Relaxed structures: P-4m2 Ga2AsP(100) [zincblende (110)] on P-3m1 BaMg2As2(0001)

4 cells of Ga2AsP(100) on 5 of BaMg2As2(0001), with [010] along [1-100]; the film is strained by +0.4% and −1.1% in the plane and +0.1% along its normal. The learned potential PET-MAD placed the film on the substrate, for up to three pairs of terminations. DFT then relaxed up to 6 Å on each side of the interface, with the rest of the substrate held and the rest of the film rigid, and the same atoms of each slab alone.

The strained slab of P-4m2 Ga2AsP(100) [zincblende (110)] alone (24 As, 48 Ga and 24 P atoms), relaxed in r2SCAN+rVV10:
96
Lattice="0 7.7389 0 -11.1701 -3.8694 0 0 0 35.84" pbc="T T F"
P -9.309 -0.841 6.927
P -3.723 -0.84 6.928
P -9.308 3.029 6.927
P -3.723 3.03 6.927
Ga -10.457 -2.775 7.482
Ga -10.457 1.094 7.482
Ga -4.872 1.095 7.482
Ga -4.872 4.965 7.482
Ga -8.153 -0.84 8.999
Ga -2.567 -0.84 8.999
As -6.696 1.095 9.042
As -1.111 1.095 9.042
Ga -8.152 3.03 8.998
Ga -2.567 3.03 8.999
As -6.696 4.965 9.042
As -1.111 4.964 9.042
Ga -10.823 -2.776 11.013
P -9.461 -0.841 11
P -3.876 -0.841 11
Ga -10.823 1.094 11.013
Ga -5.238 1.094 11.013
P -9.46 3.029 11
P -3.876 3.028 11
Ga -5.238 4.963 11.013
Ga -8.131 -0.836 12.963
Ga -2.546 -0.836 12.963
As -6.681 1.096 12.964
As -1.096 1.096 12.964
Ga -8.131 3.034 12.963
Ga -2.546 3.034 12.963
As -6.681 4.965 12.964
As -1.096 4.965 12.964
Ga -10.832 -2.796 14.923
P -9.473 -0.857 14.921
P -3.888 -0.857 14.921
Ga -10.832 1.073 14.923
Ga -5.247 1.073 14.923
P -9.473 3.012 14.921
P -3.888 3.012 14.921
Ga -5.247 4.943 14.923
Ga -8.131 -0.836 16.88
Ga -2.546 -0.836 16.88
As -6.681 1.096 16.881
As -1.096 1.096 16.881
Ga -8.131 3.034 16.88
Ga -2.546 3.034 16.88
As -6.681 4.965 16.881
As -1.096 4.965 16.881
Ga -10.832 -2.796 18.839
P -9.473 -0.857 18.838
P -3.888 -0.857 18.838
Ga -10.832 1.073 18.839
Ga -5.247 1.073 18.839
P -9.473 3.012 18.838
P -3.888 3.012 18.838
Ga -5.247 4.943 18.839
Ga -8.131 -0.836 20.797
Ga -2.546 -0.836 20.797
As -6.681 1.096 20.798
As -1.096 1.096 20.798
Ga -8.131 3.034 20.797
Ga -2.546 3.034 20.797
As -6.681 4.965 20.798
As -1.096 4.965 20.798
Ga -10.832 -2.796 22.756
P -9.473 -0.857 22.755
P -3.888 -0.857 22.755
Ga -10.832 1.073 22.756
Ga -5.247 1.073 22.756
P -9.473 3.012 22.755
P -3.888 3.012 22.755
Ga -5.247 4.943 22.756
Ga -8.108 -0.859 24.684
Ga -2.523 -0.859 24.684
As -6.646 1.076 24.742
As -1.06 1.076 24.742
Ga -8.108 3.01 24.684
Ga -2.523 3.01 24.684
As -6.646 4.946 24.742
As -1.06 4.946 24.742
P -9.475 -0.861 26.632
P -3.89 -0.861 26.632
P -9.475 3.008 26.632
P -3.89 3.008 26.632
Ga -10.836 -2.796 26.783
Ga -10.836 1.073 26.783
Ga -5.251 1.073 26.783
Ga -5.251 4.943 26.783
Ga -7.713 -0.86 28.163
Ga -7.713 3.01 28.163
Ga -2.128 3.01 28.163
Ga -2.128 6.879 28.163
As -6.516 1.076 28.904
As -0.931 1.076 28.904
As -6.516 4.945 28.904
As -0.931 4.945 28.904

The interface (54 As, 15 Ba, 48 Ga, 30 Mg and 24 P atoms), relaxed in r2SCAN+rVV10:
171
Lattice="0 7.7389 0 -11.1701 -3.8694 0 0 0 60.48" pbc="T T F"
Mg -8.941 -2.578 7.626
Mg -6.707 1.292 7.626
Mg -2.239 1.292 7.626
Mg -4.473 5.161 7.626
Mg -0.004 5.161 7.626
As -6.705 -1.29 8.202
As -8.939 2.58 8.202
As -4.471 2.58 8.202
As -0.003 2.58 8.202
As -2.237 6.449 8.202
Ba -11.168 -3.865 10.399
Ba -8.934 0.005 10.399
Ba -4.466 0.005 10.399
Ba -6.7 3.874 10.399
Ba -2.232 3.874 10.399
As -8.936 -2.58 12.505
As -6.702 1.29 12.505
As -2.234 1.29 12.505
As -4.468 5.159 12.505
As 0 5.159 12.505
Mg -6.702 -1.29 13.304
Mg -8.936 2.58 13.304
Mg -4.468 2.58 13.304
Mg 0 2.58 13.304
Mg -2.234 6.449 13.304
Mg -8.936 -2.58 15.201
Mg -6.702 1.29 15.201
Mg -2.234 1.29 15.201
Mg -4.468 5.159 15.201
Mg 0 5.159 15.201
As -6.702 -1.29 16
As -8.936 2.58 16
As -4.468 2.58 16
As 0 2.58 16
As -2.234 6.449 16
Ba -8.936 0 18.117
Ba -4.468 0 18.117
Ba 0 0 18.117
Ba -6.702 3.869 18.117
Ba -2.234 3.869 18.117
As -8.936 -2.58 20.234
As -6.702 1.29 20.234
As -2.234 1.29 20.234
As -4.468 5.159 20.234
As 0 5.159 20.234
Mg -6.702 -1.29 21.033
Mg -8.936 2.58 21.033
Mg -4.468 2.58 21.033
Mg 0 2.58 21.033
Mg -2.234 6.449 21.033
Mg -8.936 -2.58 22.93
Mg -6.702 1.29 22.93
Mg -2.234 1.29 22.93
Mg -4.468 5.159 22.93
Mg 0 5.159 22.93
As -6.702 -1.29 23.728
As -8.936 2.58 23.728
As -4.468 2.58 23.728
As 0 2.58 23.728
As -2.234 6.449 23.728
Ba -8.912 0.037 25.847
Ba -11.159 3.836 25.786
Ba -2.251 3.879 25.839
Ba -4.499 -0.045 25.86
Ba -6.683 3.894 25.866
As -2.215 1.266 27.643
As -9.025 -2.564 27.711
As -6.624 1.282 27.895
As -4.641 5.17 28.429
As -11.085 1.266 28.597
Mg -0.075 2.462 28.613
Mg -8.7 2.724 28.63
Mg -4.377 2.477 28.67
Mg -7.002 -1.204 28.829
Mg -2.196 6.607 28.796
As -8.569 -0.784 31.006
Ga -10.166 1.117 31.027
As -2.89 3.061 30.976
Ga -4.37 5.001 31.045
As -2.974 -0.777 31.201
As -8.598 2.986 31.165
Ga -9.745 -2.756 31.645
Ga -4.182 1.188 31.68
P -5.846 4.986 33.003
Ga -7.253 -0.845 33.065
Ga -1.683 3.041 33.12
Ga -7.201 3.064 33.131
P -0.281 4.932 33.063
P -5.901 1.105 33.205
P -0.302 1.118 33.198
Ga -1.596 6.876 33.16
Ga -4.564 4.983 35.033
Ga -10.087 -2.756 35.131
As -8.637 -0.828 35.076
As -3.067 -0.848 35.096
Ga -10.119 1.09 35.053
Ga -4.507 1.093 35.133
As -8.657 3.034 35.084
As -3.094 3.051 35.092
Ga -7.228 -0.84 37.048
P -5.869 1.099 37.047
P -0.284 1.099 37.047
Ga -7.228 3.029 37.048
Ga -1.643 3.029 37.048
P -5.869 4.969 37.047
P -0.284 4.969 37.047
Ga -1.643 6.899 37.048
Ga -10.112 -2.749 39.006
As -8.662 -0.817 39.007
As -3.077 -0.817 39.007
Ga -10.112 1.12 39.006
Ga -4.527 1.12 39.006
As -8.662 3.052 39.007
As -3.077 3.052 39.007
Ga -4.527 4.99 39.006
Ga -7.228 -0.84 40.965
P -5.869 1.099 40.964
P -0.284 1.099 40.964
Ga -7.228 3.029 40.965
Ga -1.643 3.029 40.965
P -5.869 4.969 40.964
P -0.284 4.969 40.964
Ga -1.643 6.899 40.965
Ga -10.112 -2.749 42.923
As -8.662 -0.817 42.923
As -3.077 -0.817 42.923
Ga -10.112 1.12 42.923
Ga -4.527 1.12 42.923
As -8.662 3.052 42.923
As -3.077 3.052 42.923
Ga -4.527 4.99 42.923
Ga -7.228 -0.84 44.882
P -5.869 1.099 44.881
P -0.284 1.099 44.881
Ga -7.228 3.029 44.882
Ga -1.643 3.029 44.882
P -5.869 4.969 44.881
P -0.284 4.969 44.881
Ga -1.643 6.899 44.882
Ga -10.112 -2.749 46.84
As -8.662 -0.817 46.84
As -3.077 -0.817 46.84
Ga -10.112 1.12 46.84
Ga -4.527 1.12 46.84
As -8.662 3.052 46.84
As -3.077 3.052 46.84
Ga -4.527 4.99 46.84
Ga -7.219 -0.826 48.787
P -5.853 1.11 48.8
P -0.268 1.11 48.8
Ga -7.219 3.044 48.787
Ga -1.634 3.044 48.787
P -5.853 4.979 48.8
P -0.268 4.979 48.8
Ga -1.634 6.913 48.787
Ga -10.122 -2.763 50.803
As -8.673 -0.827 50.755
As -3.088 -0.827 50.755
Ga -10.122 1.107 50.803
Ga -4.537 1.107 50.803
As -8.673 3.043 50.755
As -3.088 3.042 50.755
Ga -4.537 4.976 50.803
Ga -6.858 -0.825 52.321
Ga -6.858 3.044 52.321
Ga -1.273 3.044 52.321
Ga -1.273 6.913 52.321
P -5.707 1.109 52.867
P -0.122 1.109 52.867
P -5.707 4.978 52.867
P -0.122 4.978 52.867

The strained slab of P-4m2 Ga2AsP(100) [zincblende (110)] alone (24 As, 48 Ga and 24 P atoms), relaxed in r2SCAN+rVV10:
96
Lattice="0 7.7389 0 -11.1701 -3.8694 0 0 0 35.84" pbc="T T F"
As -8.495 -0.836 6.928
As -2.909 -0.836 6.929
As -8.495 3.033 6.929
As -2.91 3.033 6.929
Ga -9.688 -2.771 7.682
Ga -9.688 1.099 7.682
Ga -4.103 1.099 7.682
Ga -4.102 4.968 7.683
Ga -7.232 -0.835 9.052
Ga -7.232 3.034 9.052
Ga -1.647 3.034 9.053
Ga -1.646 6.903 9.052
P -5.869 1.099 9.199
P -0.283 1.1 9.199
P -5.869 4.969 9.2
P -0.284 4.968 9.199
As -8.628 -0.835 11.091
As -3.042 -0.835 11.091
As -8.628 3.035 11.091
As -3.043 3.035 11.091
Ga -10.093 -2.769 11.156
Ga -10.093 1.1 11.156
Ga -4.508 1.1 11.156
Ga -4.508 4.97 11.156
Ga -7.224 -0.844 13.085
P -5.864 1.096 13.084
P -0.279 1.096 13.084
Ga -7.224 3.026 13.085
Ga -1.639 3.026 13.085
P -5.864 4.965 13.084
P -0.279 4.965 13.084
Ga -1.639 6.895 13.085
Ga -10.107 -2.753 15.043
As -8.658 -0.821 15.043
As -3.072 -0.821 15.043
Ga -10.107 1.117 15.043
Ga -4.522 1.117 15.043
As -8.658 3.049 15.043
As -3.072 3.048 15.043
Ga -4.522 4.986 15.043
Ga -7.224 -0.844 17.002
P -5.864 1.096 17
P -0.279 1.096 17
Ga -7.224 3.026 17.002
Ga -1.639 3.026 17.002
P -5.864 4.965 17
P -0.279 4.965 17
Ga -1.639 6.895 17.002
Ga -10.107 -2.753 18.959
As -8.658 -0.821 18.96
As -3.072 -0.821 18.96
Ga -10.107 1.117 18.959
Ga -4.522 1.117 18.959
As -8.658 3.049 18.96
As -3.072 3.048 18.96
Ga -4.522 4.986 18.959
Ga -7.224 -0.844 20.919
P -5.864 1.096 20.917
P -0.279 1.096 20.917
Ga -7.224 3.026 20.919
Ga -1.639 3.026 20.919
P -5.864 4.965 20.917
P -0.279 4.965 20.917
Ga -1.639 6.895 20.919
Ga -10.107 -2.753 22.876
As -8.658 -0.821 22.877
As -3.072 -0.821 22.877
Ga -10.107 1.117 22.876
Ga -4.522 1.117 22.876
As -8.658 3.049 22.877
As -3.072 3.048 22.877
Ga -4.522 4.986 22.876
Ga -7.214 -0.829 24.824
P -5.848 1.106 24.836
P -0.263 1.106 24.836
Ga -7.214 3.04 24.824
Ga -1.629 3.04 24.824
P -5.848 4.976 24.836
P -0.263 4.976 24.836
Ga -1.629 6.91 24.824
Ga -10.118 -2.766 26.84
As -8.669 -0.831 26.791
As -3.083 -0.831 26.791
Ga -10.118 1.103 26.84
Ga -4.533 1.103 26.84
As -8.669 3.039 26.791
As -3.083 3.039 26.791
Ga -4.533 4.973 26.84
Ga -6.853 -0.829 28.357
Ga -6.853 3.04 28.357
Ga -1.268 3.04 28.357
Ga -1.268 6.91 28.357
P -5.703 1.105 28.904
P -0.118 1.105 28.904
P -5.703 4.975 28.904
P -0.118 4.975 28.904
